Relaxed surfaces of Ni2AlO4 (Fd-3m)

Miller indices refer to the conventional cell with roughly a = 8.1 Å. A slab's termination, or an adsorbate's site, needn't be the most stable one. Unless it was free, the lattice is the bulk crystal's, which may come from another functional.

A (100) slab with C added as an adsorbate (12 Al, 1 C, 24 Ni and 48 O atoms, net moment 36 μB), relaxed in r2SCAN with the first 43 atoms held:
85
Lattice="8.0914 0 0 0 8.0914 0 0 0 26.1171" pbc="T T F"
O 1.874 3.902 6.446
O 4.194 6.212 6.446
O 2.088 0.116 6.645
O 3.981 1.907 6.645
O 6.186 4.113 6.639
O 7.974 6.001 6.639
Ni 4.011 0.017 6.76
Ni 2.057 2.006 6.76
Ni 8.073 4.084 6.764
Ni 6.087 6.031 6.764
O 0.17 2.203 6.9
O 5.898 7.912 6.9
Al 3.034 5.057 7.006
Al 5.145 2.951 7.537
Al 0.924 7.164 7.537
O 3.961 4.13 8.277
O 2.108 5.985 8.277
O 8.048 0.028 8.68
Ni 0.006 2.035 8.732
O 6.112 1.994 8.68
Ni 6.063 8.079 8.732
O 1.988 2.03 8.777
O 0.004 4.031 8.781
O 6.064 6.083 8.781
O 4.08 8.085 8.777
Ni 1.936 3.965 8.909
Ni 4.133 6.149 8.909
Al 3.034 1.011 9.786
Al 7.08 5.057 9.813
O 6.093 0.007 10.684
Ni 6.056 2.037 10.748
O 8.067 2.015 10.684
Ni 0.012 8.077 10.748
O 4.064 2.093 10.75
O 6.016 4.04 10.811
O 2.052 4.094 10.85
O 4.016 6.02 10.85
O 0.053 6.074 10.811
O 2.005 8.021 10.75
Ni 4.038 4.057 10.853
Ni 2.031 6.057 10.853
Al 0.971 3.034 11.809
Al 5.097 7.08 11.809
Ni 2.04 0.017 12.757
O 4.026 0.017 12.797
O 2.03 1.984 12.781
Ni 4.039 2.011 12.769
O 6.04 2.015 12.818
O 0.043 8.033 12.812
O 4.035 4.004 12.882
Ni 6.046 4.044 12.853
O 0.009 4.09 12.949
O 1.952 6.124 12.884
O 6.136 6.078 12.879
Ni 8.087 6.083 12.88
Al 7.07 0.959 13.802
Al 2.998 5.054 13.862
Ni 1.929 2.126 14.711
Ni 4.135 7.967 14.731
O 8.089 1.994 14.839
O 6.059 0.009 14.912
Ni 0.006 4.027 14.891
O 6.152 4.026 14.897
O 1.97 4.057 14.939
O 4.008 6.031 14.943
Ni 6.059 6.046 14.971
O 8.075 6.057 14.954
O 4.008 1.969 15.316
O 2.136 0.135 15.386
Al 5.43 2.842 15.926
Al 0.907 7.053 16.071
Al 3.065 1.108 16.626
O 0.013 3.811 16.72
Ni 0.042 1.956 16.862
O 5.782 6.281 16.927
Ni 6.089 8.084 16.945
O 7.993 0.065 17.036
O 6.328 1.828 17.02
Ni 1.919 4.194 16.974
Ni 3.905 6.221 16.962
O 1.957 6.084 17.112
O 1.894 2.265 17.17
C 3.719 4.466 17.246
O 4.215 0.033 17.301
O 4.568 3.617 17.4

A (100) slab with C added as an adsorbate (12 Al, 1 C, 24 Ni and 48 O atoms, net moment 38 μB), relaxed in r2SCAN with the first 43 atoms held:
85
Lattice="8.0914 0 0 0 8.0914 0 0 0 26.1171" pbc="T T F"
O 1.874 3.902 6.446
O 4.194 6.212 6.446
O 2.088 0.116 6.645
O 3.981 1.907 6.645
O 6.186 4.113 6.639
O 7.974 6.001 6.639
Ni 4.011 0.017 6.76
Ni 2.057 2.006 6.76
Ni 8.073 4.084 6.764
Ni 6.087 6.031 6.764
O 0.17 2.203 6.9
O 5.898 7.912 6.9
Al 3.034 5.057 7.006
Al 5.145 2.951 7.537
Al 0.924 7.164 7.537
O 3.961 4.13 8.277
O 2.108 5.985 8.277
O 8.048 0.028 8.68
Ni 0.006 2.035 8.732
O 6.112 1.994 8.68
Ni 6.063 8.079 8.732
O 1.988 2.03 8.777
O 0.004 4.031 8.781
O 6.064 6.083 8.781
O 4.08 8.085 8.777
Ni 1.936 3.965 8.909
Ni 4.133 6.149 8.909
Al 3.034 1.011 9.786
Al 7.08 5.057 9.813
O 6.093 0.007 10.684
Ni 6.056 2.037 10.748
O 8.067 2.015 10.684
Ni 0.012 8.077 10.748
O 4.064 2.093 10.75
O 6.016 4.04 10.811
O 2.052 4.094 10.85
O 4.016 6.02 10.85
O 0.053 6.074 10.811
O 2.005 8.021 10.75
Ni 4.038 4.057 10.853
Ni 2.031 6.057 10.853
Al 0.971 3.034 11.809
Al 5.097 7.08 11.809
Ni 2.047 0.004 12.771
O 4.019 0.026 12.799
O 2.053 1.958 12.756
Ni 4.052 2.008 12.787
O 6.033 2.016 12.819
O 0.079 8.082 12.805
O 4.068 3.988 12.882
Ni 6.061 4.042 12.859
O 8.075 4.054 12.941
Ni 0.011 6.084 12.871
O 2.031 6.145 12.889
O 6.097 6.066 12.855
Al 7.09 0.988 13.812
Al 3.066 5.074 13.876
Ni 1.947 2.082 14.691
Ni 4.18 7.948 14.75
O 0.018 2.018 14.841
O 1.977 4.022 14.83
Ni 6.106 6.048 14.842
Ni 0.027 4.026 14.881
O 6.127 8.036 14.883
O 6.15 4.089 14.96
O 4.098 6.001 14.996
O 8.063 6.049 14.974
O 2.144 0.064 15.326
O 4 1.92 15.26
Al 5.141 3.108 16.043
Al 0.943 7.02 16.091
Al 3.088 1.015 16.57
O 0.177 3.873 16.728
Ni 6.161 0.17 16.841
Ni 2.034 4.033 16.846
Ni 0.014 2.015 16.856
O 8.067 0.108 17.035
O 6.251 2.098 17.001
O 3.93 4.014 16.983
O 1.973 5.89 17.018
Ni 3.943 5.993 17.025
O 1.895 2.158 17.112
O 4.262 7.973 17.101
C 4.148 5.852 18.938
O 4.088 5.634 20.044

A (100) slab with O added as an adsorbate (12 Al, 24 Ni and 49 O atoms, net moment 36 μB), relaxed in r2SCAN with the first 43 atoms held:
85
Lattice="8.0914 0 0 0 8.0914 0 0 0 26.1171" pbc="T T F"
O 1.874 3.902 6.446
O 4.194 6.212 6.446
O 2.088 0.116 6.645
O 3.981 1.907 6.645
O 6.186 4.113 6.639
O 7.974 6.001 6.639
Ni 4.011 0.017 6.76
Ni 2.057 2.006 6.76
Ni 8.073 4.084 6.764
Ni 6.087 6.031 6.764
O 0.17 2.203 6.9
O 5.898 7.912 6.9
Al 3.034 5.057 7.006
Al 5.145 2.951 7.537
Al 0.924 7.164 7.537
O 3.961 4.13 8.277
O 2.108 5.985 8.277
O 8.048 0.028 8.68
Ni 0.006 2.035 8.732
O 6.112 1.994 8.68
Ni 6.063 8.079 8.732
O 1.988 2.03 8.777
O 0.004 4.031 8.781
O 6.064 6.083 8.781
O 4.08 8.085 8.777
Ni 1.936 3.965 8.909
Ni 4.133 6.149 8.909
Al 3.034 1.011 9.786
Al 7.08 5.057 9.813
O 6.093 0.007 10.684
Ni 6.056 2.037 10.748
O 8.067 2.015 10.684
Ni 0.012 8.077 10.748
O 4.064 2.093 10.75
O 6.016 4.04 10.811
O 2.052 4.094 10.85
O 4.016 6.02 10.85
O 0.053 6.074 10.811
O 2.005 8.021 10.75
Ni 4.038 4.057 10.853
Ni 2.031 6.057 10.853
Al 0.971 3.034 11.809
Al 5.097 7.08 11.809
O 0.058 0.003 12.806
Ni 2.032 0.016 12.758
O 4.013 0.051 12.769
O 2.055 1.973 12.774
Ni 4.034 2.011 12.759
O 6.005 2.023 12.806
O 4.057 3.972 12.868
Ni 6.05 4.033 12.868
O 8.063 4.057 12.932
Ni 0.012 6.091 12.867
O 6.09 6.067 12.93
O 2.011 6.15 12.866
Al 7.07 1.005 13.805
Al 3.041 5.069 13.832
Ni 1.952 2.087 14.733
Ni 4.123 8.019 14.713
O 0.002 2.053 14.811
O 1.974 4.041 14.814
O 6.067 8.071 14.849
Ni 0 4.04 14.862
O 6.099 4.066 14.936
O 4.084 6.073 14.856
Ni 6.074 6.075 14.884
O 8.062 6.055 14.933
O 2.157 0.073 15.407
O 3.972 1.89 15.4
Al 5.142 3.094 16.093
Al 0.948 6.997 16.094
Al 3.003 1.047 16.714
O 0.117 3.925 16.695
O 5.957 6.199 16.7
Ni 8.051 2.039 16.824
Ni 2.005 4.085 16.827
Ni 6.188 0.014 16.875
Ni 4.038 5.95 16.88
O 8.054 0.126 16.978
O 6.217 1.97 16.986
O 1.789 2.255 16.971
O 3.921 4.078 16.973
O 2.071 5.919 16.98
O 4.315 7.831 17.156
O 3.594 0.471 18.257

A (100) slab (12 Al, 24 Ni and 48 O atoms, net moment 36 μB), relaxed in r2SCAN with the first 43 atoms held:
84
Lattice="8.0914 0 0 0 8.0914 0 0 0 26.1171" pbc="T T F"
O 1.874 3.902 6.446
O 4.194 6.212 6.446
O 2.088 0.116 6.645
O 3.981 1.907 6.645
O 6.186 4.113 6.639
O 7.974 6.001 6.639
Ni 4.011 0.017 6.76
Ni 2.057 2.006 6.76
Ni 8.073 4.084 6.764
Ni 6.087 6.031 6.764
O 0.17 2.203 6.9
O 5.898 7.912 6.9
Al 3.034 5.057 7.006
Al 5.145 2.951 7.537
Al 0.924 7.164 7.537
O 3.961 4.13 8.277
O 2.108 5.985 8.277
O 8.048 0.028 8.68
Ni 0.006 2.035 8.732
O 6.112 1.994 8.68
Ni 6.063 8.079 8.732
O 1.988 2.03 8.777
O 0.004 4.031 8.781
O 6.064 6.083 8.781
O 4.08 8.085 8.777
Ni 1.936 3.965 8.909
Ni 4.133 6.149 8.909
Al 3.034 1.011 9.786
Al 7.08 5.057 9.813
O 6.093 0.007 10.684
Ni 6.056 2.037 10.748
O 8.067 2.015 10.684
Ni 0.012 8.077 10.748
O 4.064 2.093 10.75
O 6.016 4.04 10.811
O 2.052 4.094 10.85
O 4.016 6.02 10.85
O 0.053 6.074 10.811
O 2.005 8.021 10.75
Ni 4.038 4.057 10.853
Ni 2.031 6.057 10.853
Al 0.971 3.034 11.809
Al 5.097 7.08 11.809
Ni 2.031 0.01 12.764
O 4.016 0.048 12.771
O 2.054 1.972 12.766
Ni 4.039 2.011 12.765
O 6.016 2.028 12.804
O 0.055 8.088 12.804
O 4.063 3.975 12.866
Ni 6.056 4.032 12.87
O 8.068 4.051 12.935
Ni 0.012 6.083 12.867
O 2.006 6.139 12.866
O 6.092 6.062 12.933
Al 7.082 1.013 13.802
Al 3.037 5.059 13.83
Ni 1.937 2.101 14.704
Ni 4.135 8.006 14.712
O 0.007 2.039 14.834
O 1.989 4.036 14.837
O 4.082 6.071 14.844
O 6.068 8.08 14.836
Ni 0.008 4.033 14.884
O 6.112 4.072 14.94
O 8.049 6.041 14.932
Ni 6.067 6.082 14.886
O 2.109 0.082 15.343
O 3.961 1.937 15.328
Al 5.141 3.115 16.078
Al 0.921 6.994 16.081
Al 3.039 1.014 16.606
O 0.176 3.871 16.716
O 5.908 6.258 16.717
Ni 6.09 0.039 16.852
Ni 8.074 1.986 16.851
Ni 2.056 4.06 16.855
Ni 4.011 6.048 16.859
O 7.973 0.069 16.976
O 6.186 1.953 16.977
O 3.973 4.151 16.973
O 2.079 5.942 16.969
O 1.877 2.171 17.165
O 4.201 7.954 17.165

A (100) slab with H added as an adsorbate (12 Al, 1 H, 24 Ni and 48 O atoms, net moment 37 μB), relaxed in r2SCAN with the first 43 atoms held:
85
Lattice="8.0914 0 0 0 8.0914 0 0 0 26.1171" pbc="T T F"
O 1.874 3.902 6.446
O 4.194 6.212 6.446
O 2.088 0.116 6.645
O 3.981 1.907 6.645
O 6.186 4.113 6.639
O 7.974 6.001 6.639
Ni 4.011 0.017 6.76
Ni 2.057 2.006 6.76
Ni 8.073 4.084 6.764
Ni 6.087 6.031 6.764
O 0.17 2.203 6.9
O 5.898 7.912 6.9
Al 3.034 5.057 7.006
Al 5.145 2.951 7.537
Al 0.924 7.164 7.537
O 3.961 4.13 8.277
O 2.108 5.985 8.277
O 8.048 0.028 8.68
Ni 0.006 2.035 8.732
O 6.112 1.994 8.68
Ni 6.063 8.079 8.732
O 1.988 2.03 8.777
O 0.004 4.031 8.781
O 6.064 6.083 8.781
O 4.08 8.085 8.777
Ni 1.936 3.965 8.909
Ni 4.133 6.149 8.909
Al 3.034 1.011 9.786
Al 7.08 5.057 9.813
O 6.093 0.007 10.684
Ni 6.056 2.037 10.748
O 8.067 2.015 10.684
Ni 0.012 8.077 10.748
O 4.064 2.093 10.75
O 6.016 4.04 10.811
O 2.052 4.094 10.85
O 4.016 6.02 10.85
O 0.053 6.074 10.811
O 2.005 8.021 10.75
Ni 4.038 4.057 10.853
Ni 2.031 6.057 10.853
Al 0.971 3.034 11.809
Al 5.097 7.08 11.809
O 0.057 0.006 12.808
Ni 2.031 0.016 12.765
O 4.018 0.048 12.774
O 2.05 1.976 12.773
Ni 4.038 2.012 12.772
O 6.014 2.022 12.823
O 4.068 3.975 12.862
Ni 6.061 4.03 12.87
O 8.067 4.044 12.936
Ni 0.006 6.088 12.859
O 2.004 6.144 12.856
O 6.089 6.067 12.937
Al 7.082 1.009 13.824
Al 3.035 5.058 13.809
Ni 1.917 2.11 14.715
Ni 4.148 8.015 14.715
O 1.998 4.043 14.829
O 4.032 6.086 14.844
O 8.071 2.035 14.886
Ni 0.025 4.061 14.886
O 6.108 4.114 14.943
Ni 6.05 6.068 14.899
O 8.086 6.05 14.901
O 6.1 8.03 14.868
O 2.094 0.1 15.325
O 3.968 1.94 15.324
Al 1.023 6.92 16.011
Al 5.143 3.133 16.097
Al 3.033 1.035 16.611
O 0.233 4.023 16.708
O 5.836 6.168 16.724
Ni 2.073 4.071 16.848
Ni 6.025 0.061 16.877
Ni 8.021 2.097 16.906
Ni 4.007 6.044 16.856
O 6.118 2.011 17.047
O 3.965 4.175 16.971
O 2.121 5.932 16.995
O 1.915 2.214 17.186
O 4.086 7.905 17.214
O 0.02 7.963 17.152
H 0.134 7.676 18.065

A (100) slab with N added as an adsorbate (12 Al, 1 N, 24 Ni and 48 O atoms, net moment 35 μB), relaxed in r2SCAN with the first 43 atoms held:
85
Lattice="8.0914 0 0 0 8.0914 0 0 0 26.1171" pbc="T T F"
O 1.874 3.902 6.446
O 4.194 6.212 6.446
O 2.088 0.116 6.645
O 3.981 1.907 6.645
O 6.186 4.113 6.639
O 7.974 6.001 6.639
Ni 4.011 0.017 6.76
Ni 2.057 2.006 6.76
Ni 8.073 4.084 6.764
Ni 6.087 6.031 6.764
O 0.17 2.203 6.9
O 5.898 7.912 6.9
Al 3.034 5.057 7.006
Al 5.145 2.951 7.537
Al 0.924 7.164 7.537
O 3.961 4.13 8.277
O 2.108 5.985 8.277
O 8.048 0.028 8.68
Ni 0.006 2.035 8.732
O 6.112 1.994 8.68
Ni 6.063 8.079 8.732
O 1.988 2.03 8.777
O 0.004 4.031 8.781
O 6.064 6.083 8.781
O 4.08 8.085 8.777
Ni 1.936 3.965 8.909
Ni 4.133 6.149 8.909
Al 3.034 1.011 9.786
Al 7.08 5.057 9.813
O 6.093 0.007 10.684
Ni 6.056 2.037 10.748
O 8.067 2.015 10.684
Ni 0.012 8.077 10.748
O 4.064 2.093 10.75
O 6.016 4.04 10.811
O 2.052 4.094 10.85
O 4.016 6.02 10.85
O 0.053 6.074 10.811
O 2.005 8.021 10.75
Ni 4.038 4.057 10.853
Ni 2.031 6.057 10.853
Al 0.971 3.034 11.809
Al 5.097 7.08 11.809
Ni 2.035 0.01 12.772
O 4.017 0.052 12.774
O 2.051 1.977 12.781
Ni 4.032 2.014 12.757
O 6.01 2.026 12.799
O 0.061 8.08 12.803
O 4.052 3.974 12.867
Ni 6.049 4.033 12.861
O 8.069 4.045 12.938
Ni 0.015 6.072 12.865
O 2.008 6.137 12.876
O 6.092 6.062 12.925
Al 7.086 1.01 13.781
Al 3.038 5.059 13.854
Ni 1.946 2.113 14.734
Ni 4.135 8.029 14.722
O 6.066 0.022 14.834
O 0.003 2.037 14.826
O 4.107 6.085 14.849
O 2.009 4.05 14.892
O 6.068 4.039 14.923
Ni 8.066 3.999 14.887
O 8.022 6.009 14.931
Ni 6.073 6.092 14.871
O 2.118 0.085 15.33
O 3.952 1.974 15.416
Al 5.274 2.984 16.054
Al 0.93 6.976 16.075
Al 3.017 0.983 16.656
O 8.085 3.781 16.711
O 5.987 6.264 16.683
Ni 8.073 1.938 16.856
Ni 1.91 4.089 16.905
Ni 4.025 6.038 16.88
Ni 6.104 8.088 16.857
O 7.975 0.047 16.96
O 6.226 1.876 17.027
O 2.057 5.984 16.989
O 1.826 2.11 17.191
O 4.248 7.995 17.2
O 4.14 3.988 17.259
N 4.355 4.799 18.277

A (100) slab with N added as an adsorbate (12 Al, 1 N, 24 Ni and 48 O atoms, net moment 37 μB), relaxed in r2SCAN with the first 43 atoms held:
85
Lattice="8.0914 0 0 0 8.0914 0 0 0 26.1171" pbc="T T F"
O 1.874 3.902 6.446
O 4.194 6.212 6.446
O 2.088 0.116 6.645
O 3.981 1.907 6.645
O 6.186 4.113 6.639
O 7.974 6.001 6.639
Ni 4.011 0.017 6.76
Ni 2.057 2.006 6.76
Ni 8.073 4.084 6.764
Ni 6.087 6.031 6.764
O 0.17 2.203 6.9
O 5.898 7.912 6.9
Al 3.034 5.057 7.006
Al 5.145 2.951 7.537
Al 0.924 7.164 7.537
O 3.961 4.13 8.277
O 2.108 5.985 8.277
O 8.048 0.028 8.68
Ni 0.006 2.035 8.732
O 6.112 1.994 8.68
Ni 6.063 8.079 8.732
O 1.988 2.03 8.777
O 0.004 4.031 8.781
O 6.064 6.083 8.781
O 4.08 8.085 8.777
Ni 1.936 3.965 8.909
Ni 4.133 6.149 8.909
Al 3.034 1.011 9.786
Al 7.08 5.057 9.813
O 6.093 0.007 10.684
Ni 6.056 2.037 10.748
O 8.067 2.015 10.684
Ni 0.012 8.077 10.748
O 4.064 2.093 10.75
O 6.016 4.04 10.811
O 2.052 4.094 10.85
O 4.016 6.02 10.85
O 0.053 6.074 10.811
O 2.005 8.021 10.75
Ni 4.038 4.057 10.853
Ni 2.031 6.057 10.853
Al 0.971 3.034 11.809
Al 5.097 7.08 11.809
Ni 2.03 0.019 12.778
O 4.02 0.044 12.783
O 2.034 1.991 12.807
Ni 4.03 2.014 12.778
O 6.016 2.044 12.823
O 0.051 0.015 12.856
O 4.038 3.984 12.902
Ni 6.053 4.045 12.859
O 8.058 4.061 12.855
Ni 0 6.085 12.858
O 1.987 6.136 12.877
O 6.103 6.058 12.879
Al 7.075 1.044 13.842
Al 2.999 5.06 13.866
Ni 4.145 7.996 14.726
Ni 1.921 2.118 14.759
Ni 8.09 4.041 14.84
O 8.05 2.146 14.916
O 1.894 4.08 14.925
O 4.058 6.053 14.882
Ni 6.074 6.066 14.895
O 6.089 8.084 14.878
O 6.203 4.037 14.979
O 0.006 5.93 14.982
O 2.097 0.097 15.334
O 3.946 1.947 15.334
Al 5.171 3.065 16.09
Al 0.979 6.964 16.09
Al 3.024 1.019 16.627
O 5.912 6.225 16.823
Ni 8.034 1.876 16.92
Ni 2.168 4.101 16.928
Ni 4.061 6.056 16.906
Ni 6.081 8.076 16.904
O 6.112 1.891 17.046
O 4.116 4.189 16.976
O 2.155 6.024 17.046
O 7.947 8.019 16.977
O 1.87 2.174 17.182
O 4.197 7.94 17.156
O 8.05 4.086 17.474
N 7.354 4.767 18.134
